Relaxed crystal structures

Na2Lu2FeO5 (P1), relaxed in r2SCAN+U:
{"group": "P1", "cell": {"a": 3.305, "b": 3.314, "c": 27.272, "alpha": 90.44, "beta": 92.43, "gamma": 119.77}, "sites": [["Na", "1a", 0, 0, 0], ["Na", "1a", 0.129, 0.5371, 0.5972], ["Na", "1a", 0.4338, 0.7331, 0.2013], ["Na", "1a", 0.5646, 0.2686, 0.7986], ["Lu", "1a", 0.2822, 0.6342, 0.8992], ["Lu", "1a", 0.4107, 0.1708, 0.4962], ["Lu", "1a", 0.7176, 0.3656, 0.1006], ["Lu", "1a", 0.8467, 0.9028, 0.6978], ["Fe", "1a", 0.1395, 0.0969, 0.2874], ["Fe", "1a", 0.9084, 0.3855, 0.383], ["O", "1a", 0.0597, 0.4943, 0.4556], ["O", "1a", 0.0725, 0.0449, 0.143], ["O", "1a", 0.2015, 0.5822, 0.7402], ["O", "1a", 0.2444, 0.0405, 0.359], ["O", "1a", 0.3628, 0.686, 0.0579], ["O", "1a", 0.4918, 0.2233, 0.6551], ["O", "1a", 0.637, 0.3136, 0.9416], ["O", "1a", 0.7661, 0.851, 0.5388], ["O", "1a", 0.8094, 0.4058, 0.2587], ["O", "1a", 0.9273, 0.9547, 0.8565]]}

Na2Lu2FeO5 (C2/m), relaxed in r2SCAN+U:
{"group": "C2/m", "cell": {"a": 5.715, "b": 3.323, "c": 27.281, "beta": 92.26}, "sites": [["Na", "2a", 0, 0, 0], ["Na", "2d", 0, 0.5, 0.5], ["Na", "4i", 0.2055, 0, 0.7012], ["Lu", "4i", 0.1472, 0, 0.3994], ["Lu", "4i", 0.4412, 0, 0.198], ["Fe", "4i", 0.3224, 0, 0.914], ["O", "4i", 0.1162, 0, 0.2407], ["O", "4i", 0.1785, 0, 0.5581], ["O", "4i", 0.2302, 0, 0.8425], ["O", "4i", 0.3546, 0, 0.0577], ["O", "4i", 0.473, 0, 0.3569]]}
